Relaxed surfaces of Cs3Bi2V3O12 (Cc)

Miller indices refer to the conventional cell with roughly a = 14.9 Å, b = 14.4 Å, c = 7.4 Å, beta = 113.6°. A slab's termination, or an adsorbate's site, needn't be the most stable one. Unless it was free, the lattice is the bulk crystal's, which may come from another functional.

A (010) slab (8 Bi, 12 Cs, 48 O and 12 V atoms), relaxed in r2SCAN:
80
Lattice="7.3704 0 0 -1.3415 13.6633 0 0 0 30.1858" pbc="T T F"
Cs 2.775 13.578 8.041
Cs 1.219 6.823 8.126
O -0.709 9.176 8.317
O 3.221 4.589 8.395
O 2.328 2.068 8.702
O 0.42 11.568 8.847
V 2.604 3.512 9.468
V -0.137 10.152 9.502
O 1.071 4.175 10.08
Bi 6.277 3.68 10.182
O 1.274 9.324 10.212
Bi 3.368 9.904 10.261
O 5.93 5.785 10.422
O 3.732 7.79 10.431
O 6.125 0.949 10.524
O 3.913 3.209 10.732
O 5.864 10.421 10.72
O 3.104 12.516 10.744
Cs 1.598 0.077 10.863
V 4.775 6.729 11.39
V 4.029 13.607 11.621
Cs 1.054 6.79 11.788
O 6.425 3.5 12.279
O 3.805 5.669 12.253
O 3.297 10.083 12.36
O 5.605 7.659 12.493
O 5.219 12.702 12.598
O 4.347 0.931 12.662
O 0.552 11.298 12.742
O 1.788 2.488 12.76
Bi 3.895 3.078 12.886
Bi 5.822 10.638 12.865
V 0.422 3.31 13.468
V 1.88 10.421 13.462
O 0.96 4.763 14.039
O 1.255 8.993 14.005
Cs 1.842 0.031 14.731
O -0.139 2.406 14.759
Cs 3.238 6.969 14.848
O 2.442 11.286 14.78
Cs -0.447 6.969 15.338
O 3.546 2.406 15.427
O 6.127 11.286 15.406
Cs 5.527 0.031 15.455
O 4.645 4.763 16.146
O 4.94 8.993 16.181
V 4.107 3.31 16.718
V 5.566 10.421 16.724
Bi 0.21 3.078 17.3
Bi 2.137 10.638 17.321
O 5.473 2.488 17.426
O 4.237 11.298 17.444
O 0.661 0.931 17.524
O 1.533 12.702 17.587
O 1.92 7.659 17.692
O -0.388 10.083 17.826
O 2.74 3.5 17.907
O 0.12 5.669 17.933
Cs 4.739 6.79 18.397
V 0.343 13.607 18.565
V 1.09 6.729 18.796
Cs 5.283 0.077 19.323
O -0.582 12.516 19.442
O 0.228 3.209 19.454
O 2.178 10.421 19.466
O 2.44 0.949 19.661
O 2.245 5.785 19.764
O 0.047 7.79 19.755
Bi -0.317 9.904 19.924
Bi 2.591 3.68 20.004
O 4.959 9.324 19.973
O 4.756 4.175 20.106
V 6.289 3.512 20.718
V 3.548 10.152 20.684
O 4.105 11.568 21.339
O 6.013 2.068 21.484
O 6.906 4.589 21.791
O 2.976 9.176 21.868
Cs 4.904 6.823 22.059
Cs -0.91 13.578 22.145

A (110) slab (8 Bi, 12 Cs, 48 O and 12 V atoms), relaxed in r2SCAN with the first 44 atoms held:
80
Lattice="7.3704 0 0 3.0144 9.8974 0 0 0 35.7752" pbc="T T F"
Cs 1.886 0.234 12.741
O 8.555 6.549 12.702
O 1.862 3.403 13.116
Cs 8.586 9.734 13.12
O 6.527 4.46 13.506
Bi 3.971 3.76 13.565
O 5.907 7.416 13.829
V 7.857 3.471 14.205
O 7.316 1.901 14.481
O 3.631 1.496 14.867
O 3.773 5.966 14.967
V 4.759 7.299 15.192
O 3.761 8.754 15.277
O 8.399 4.092 15.637
Cs 8.407 7.088 15.632
O 5.547 0.062 16.303
V 4.172 1.146 16.423
O 5.573 7.099 16.627
Bi 0.286 0.493 16.681
O 4.714 2.548 17.11
O 2.841 0.402 17.377
Cs 3.244 4.962 17.699
Cs 6.929 4.566 18.076
O 3.21 8.854 18.271
O 8.623 6.88 18.716
O 7.458 1.791 18.951
Bi 5.795 8.847 19.06
V 9.24 8.29 19.316
O 7.884 9.398 19.426
O 4.938 5.492 20.04
Cs 4.722 2.402 20.102
O 1.888 3.395 20.161
O 2.222 0.585 20.345
V 1.073 1.953 20.293
O 2.443 7.971 20.875
O 6.128 7.597 21.232
V 5.555 6.024 21.477
O 7.446 1.968 21.75
O 6.895 4.955 21.991
Bi 2.11 5.743 22.021
O 4.199 6.082 22.588
Cs 7.915 9.665 22.627
O 4.876 2.937 23.002
Cs 4.23 9.268 23.006
Cs 4.572 5.098 8.136
O 5.847 7.358 8.905
O 7.975 9.208 9.008
O 4.611 2.417 9.125
Bi 10.133 9.284 9.4
V 6.403 8.735 9.629
O 5.103 9.891 9.596
Cs 1.83 2.931 10.037
O 1.945 5.899 10.129
O 6.354 3.934 10.394
O 6.761 1.132 10.519
V 5.542 2.488 10.472
O 2.986 8.153 11.215
O 6.675 8.354 11.289
V 2.49 6.486 11.548
O 4.468 2.466 11.89
O 3.83 5.484 12.095
Bi 6.446 6.228 12.088
Bi 7.017 3.258 23.449
O 2.274 3.959 23.486
O 8.812 6.887 23.735
V 3.592 3.017 24.164
O 6.824 1.185 24.443
O 3.104 1.35 24.533
O 6.559 5.569 24.874
V 7.589 6.859 25.047
O 6.595 8.367 25.089
O 4.169 3.652 25.552
Cs 3.794 6.572 25.689
V 7.066 0.762 26.091
O 3.981 9.471 26.113
Bi 3.293 0.172 26.302
O 8.324 6.647 26.5
O 5.483 0.257 26.666
O 7.649 2.089 26.892
Cs 6.541 4.461 27.591

A (22-1) slab (12 Bi, 18 Cs, 72 O and 18 V atoms), relaxed in r2SCAN with the first 46 atoms held:
120
Lattice="10.3463 0 0 -3.8626 14.8508 0 0 0 30.4144" pbc="T T F"
O 9.571 0.826 12.705
Bi 3.877 11.16 12.837
Bi 0.807 13.36 12.884
O -0.838 8.784 13.012
Cs 4.391 4.832 13.238
O 4.086 1.901 13.255
O 1.824 9.605 13.33
Bi 8.076 7.165 13.449
O -0.184 11.571 13.558
Cs 7.105 2.377 13.763
O -0.509 3.565 13.916
V 0.262 9.869 13.867
O 6.142 10.543 14.031
O 1.684 5.112 14.345
O 2.463 12.871 14.285
Cs -3.182 13.451 14.285
O 1.725 1.5 14.494
V 3.397 1.269 14.617
O -0.126 14.4 14.572
O 6.893 5.231 14.765
V 0.156 4.846 14.911
O -0.774 6.376 14.876
Cs 2.939 7.627 15.226
O 0.216 9.539 15.495
O 7.419 8.546 15.614
V 6.319 9.969 15.604
V 3.021 13.57 15.845
O 6.549 0.441 15.922
O 4.681 13.342 16.012
O 4.03 2.117 16.061
O 4.821 9.593 16.191
Cs 9.573 1.397 16.272
V 6.45 5.005 16.363
O 0.294 4.287 16.502
O 4.833 5.361 16.503
O 6.956 11.266 16.601
Cs -0.599 12.226 16.559
O 6.726 3.32 16.811
Bi -1.52 7.698 17.113
O 2.27 12.869 17.139
O 7.424 6.088 17.398
Bi 5.592 1.57 17.531
Bi 2.523 3.771 17.577
O -2.986 14.045 17.706
O 1.939 7.162 17.949
Cs 2.244 10.093 17.931
Cs -0.17 12.787 7.532
O 1.055 3.476 8.428
O 3.683 4.401 8.457
O 2.302 11.47 8.496
Bi 3.123 7.744 8.607
O 1.722 6.3 9.035
Cs 5.079 12.284 9.011
Bi -0.335 2.05 9.185
V 2.227 4.536 9.186
O 8.351 5.059 9.332
O -2.496 13.329 9.317
Cs -1.106 7.857 9.388
O -0.255 14.789 9.478
O 2.003 9.027 9.793
O 0.041 10.966 9.816
V 1.687 10.796 9.883
O 8.759 0.132 10.089
O 4.43 7.346 10.126
Cs 5.087 2.34 10.15
V -1.703 14.487 10.237
O 1.171 1.191 10.345
O 2.365 4.159 10.809
O -0.798 3.152 10.938
V 8.433 4.647 10.915
O 4.844 10.021 11.195
O 6.928 8.159 11.288
O 2.352 11.627 11.309
V 5.258 8.33 11.384
O 6.933 4.254 11.478
Cs -2.452 11.049 11.507
V 4.649 14.628 11.727
O -1.276 6.003 11.841
O -1.392 13.892 11.81
Cs 1.531 6.938 11.971
O 4.983 12.923 12.044
O 6.927 0.073 12.071
Bi 0.735 2.384 12.563
O 4.754 7.802 12.857
Bi 5.762 12.452 18.012
O -0.345 14.767 18.188
O 1.589 1.949 18.295
Cs 5.073 7.706 18.391
V 1.945 0.229 18.619
O 7.683 0.988 18.646
O 7.81 8.87 18.65
O 4.184 3.406 18.951
Cs 8.859 3.783 19.074
O -0.474 6.696 19.127
O -0.436 10.643 19.089
O 1.557 4.78 19.281
V 1.198 6.488 19.261
O 4.807 10.578 19.336
V -1.951 10.249 19.604
O -2.974 11.81 19.565
O 5.356 13.709 20.023
V 8.143 0.398 20.214
O -2.097 14.69 20.264
V 4.776 4.164 20.487
O 6.41 4.062 20.593
O 4.445 5.954 20.568
Cs 0.835 13.072 20.611
O 1.763 7.274 20.76
O 9.086 1.52 20.996
V 4.361 10.417 20.963
O 6.819 0.02 21.097
O 2.789 10.821 21.09
Cs 7.607 6.992 21.197
O -1.908 9.825 21.18
Bi 6.804 12.936 21.281
O 4.559 8.664 21.411
Cs 1.396 2.48 21.567
O 4.053 3.539 21.818
O 5.388 11.454 21.917
Bi 3.416 7.036 21.967

A (31-2) slab (16 Bi, 24 Cs, 96 O and 24 V atoms), relaxed in r2SCAN with the first 76 atoms held:
160
Lattice="10.8136 0 0 0.3133 19.8378 0 0 0 30.8573" pbc="T T F"
O 4.032 0.764 12.603
O 1.175 13.117 12.581
O 6.654 8.107 12.685
O 3.194 3.34 12.834
Cs 4.899 17.688 12.921
Bi 8.338 6.726 13.036
V 4.92 8.217 13.004
O 9.549 18.461 12.981
O 9.763 8.94 13.113
O 1.61 9.937 13.341
O 4.621 14.623 13.284
V 9.011 16.939 13.46
O 9.605 4.491 13.559
V 3.433 1.97 13.727
O 7.223 13.943 13.679
O 9.772 1.707 13.845
O 4.409 6.841 13.783
Cs 6.935 0.454 13.944
Bi 3.235 11.356 13.877
O 4.565 9.665 13.989
Bi 0.357 0.02 14.095
Cs 1.545 5.414 14.121
Cs 7.456 10.763 14.073
V 0.169 9.306 14.214
Cs 2.064 15.722 14.249
O 7.464 17.124 14.269
V 5.664 14.117 14.462
O 1.914 1.523 14.561
V 9.356 3.232 14.632
O 10.075 16.339 14.572
Cs 9.939 13.352 14.763
O 4.642 2.308 14.862
Bi 5.919 4.489 14.884
O 2.77 18.517 14.914
O 5.141 12.595 14.983
O 7.642 3.22 15.135
O 0.519 7.939 15.073
O 7.224 6.218 15.386
O 10.366 10.491 15.353
O 5.64 15.276 15.826
O 10.348 3.471 15.943
O 2.704 10.956 15.965
O 5.326 18.298 16.047
O 1.867 13.531 16.196
Cs 3.258 8.042 16.283
O 7.908 8.815 16.343
Bi 7.01 16.918 16.397
V 3.593 18.409 16.366
O 8.435 19.131 16.475
O 2.98 4.977 16.646
O 10.782 0.29 16.703
V 7.37 7.292 16.822
O 8.277 14.683 16.921
O 5.582 4.297 17.041
V 2.105 12.162 17.089
O 3.081 17.033 17.145
Bi 1.594 1.71 17.239
O 8.445 11.898 17.207
Cs 5.607 10.645 17.306
O 2.924 0.019 17.35
Cs 5.814 1.117 17.435
Bi 9.843 10.211 17.457
Cs 11.03 15.606 17.483
Cs 0.423 6.076 17.611
O 5.823 7.478 17.631
V 9.655 19.498 17.576
V 4.023 4.471 17.824
O 8.434 6.693 17.934
O 0.586 11.714 17.923
V 8.028 13.424 17.994
Cs 8.298 3.706 18.125
O 3.314 12.5 18.224
Bi 4.592 14.681 18.246
O 3.5 2.949 18.345
O 1.129 8.87 18.276
O 10.004 18.131 18.435
O 5.622 17.576 8.364
O 8.271 17.627 9.386
Cs 6.404 7.406 9.462
O 0.217 8.496 9.574
O 5.572 10.292 9.614
O 4.83 12.894 9.645
Cs 3.445 15.389 9.571
V 6.515 17.655 9.708
O 0.546 5.738 9.77
O 5.926 4.551 9.954
Bi 9.905 16.394 9.987
O 0.35 18.111 10.023
O 0.428 14.206 10.192
O 3.055 19.303 10.197
Cs 8.672 10.196 10.285
Cs 8.696 0.518 10.423
O 8.354 3.531 10.54
V 10.8 7.106 10.52
Bi 4.575 1.011 10.587
O 0.585 11.332 10.622
V 5.059 11.547 10.558
O 6.184 19.219 10.629
O 6.13 16.347 10.669
Cs 3.328 5.555 10.789
O 9.066 6.944 11.031
V 1.689 18.751 11.028
V 6.854 3.85 11.138
Bi 1.9 9.588 11.07
Cs 0.257 3.238 11.202
V 0.21 12.913 11.261
O 6.156 2.252 11.508
O 4.108 8.272 11.543
O 3.574 11.117 11.513
O 6.433 11.968 11.647
Bi 7.38 13.877 11.564
O 9.275 12.873 11.74
O 1.079 7.427 11.819
O 9.059 15.965 11.933
O 0.781 0.266 11.988
O 2.115 17.519 12.017
O 6.934 5.01 12.559
O 6.328 13.433 18.532
O 8.738 0.897 18.693
O 5.898 16.502 18.761
O 0.243 3.634 18.965
O 3.869 5.545 19.285
O 9.016 13.668 19.323
O 1.276 1.222 19.41
O 3.746 8.699 19.434
Bi 5.593 7.567 19.706
V 1.974 8.759 19.715
O 6.695 9.395 19.745
O 1.24 14.169 19.654
O 9.454 10.557 19.828
Cs 2.131 18.072 19.76
O 6.886 19.22 19.772
V 0.595 2.616 20.201
Bi 0.363 12.009 20.214
V 6.17 17.631 20.165
O 4.046 14.472 20.324
O 6.87 5.18 20.375
O 6.822 2.305 20.548
O 1.537 7.348 20.516
O 1.623 10.25 20.561
Bi 8.13 0.674 20.67
V 8.035 9.99 20.802
O 4.729 17.987 20.879
Cs 4.01 1.099 20.988
O 9.992 2.191 21.021
V 2.357 14.378 20.951
Cs 9.906 16.108 21.025
Cs 4.39 11.24 21.098
O 1.842 3.452 21.202
Bi 3.075 5.15 21.222
O 7.176 16.909 21.276
V 6.487 3.901 21.378
Cs 6.717 14.088 21.62
O 4.734 3.963 21.749
Cs 9.494 6.102 21.653
O 7.423 11.247 21.687
O 8.452 8.75 21.789
O 2.062 12.947 21.822
O 1.895 15.743 21.763
O 7.391 4.037 22.713
